Relaxed point defects in ZrIrB4 (Cmmm)

Each is one defect in a periodic cell, named by the atoms that it adds and removes. Nearby atoms may have rearranged, and its site needn't be the most stable one. Unless it was free, the lattice is the bulk crystal's, which may come from another functional.

One interstitial H atom (B16HIr4Zr4), relaxed in r2SCAN with the lattice free:
25
Lattice="-3.6483 -4.661 -3.4538 -3.658 4.6686 -3.4538 3.6483 4.661 -3.4538" pbc="T T T"
B -2.817 4.74 -8.625
Ir -2.223 0.119 -6.907
Ir -1.445 4.544 -6.907
Zr -3.757 2.774 -6.845
Zr -0.008 7.475 -6.819
B -5.233 -1.529 -5.184
B -2.004 -1.486 -5.155
B -3.632 -0.874 -5.173
B -0.852 -0.055 -5.18
B -3.673 0.886 -5.172
B -5.304 1.468 -5.231
B -2.076 1.538 -5.19
B -1.592 3.125 -5.19
B 1.636 3.195 -5.231
B 0.005 3.777 -5.172
B -2.817 4.718 -5.18
B -0.036 5.537 -5.173
B -1.664 6.149 -5.155
B 1.565 6.192 -5.184
H 1.819 2.328 -4.1
Ir -2.257 0.113 -3.481
Ir -1.411 4.55 -3.481
Zr -3.56 -2.772 -3.391
Zr -0.012 1.849 -3.365
B -0.851 -0.077 -1.717
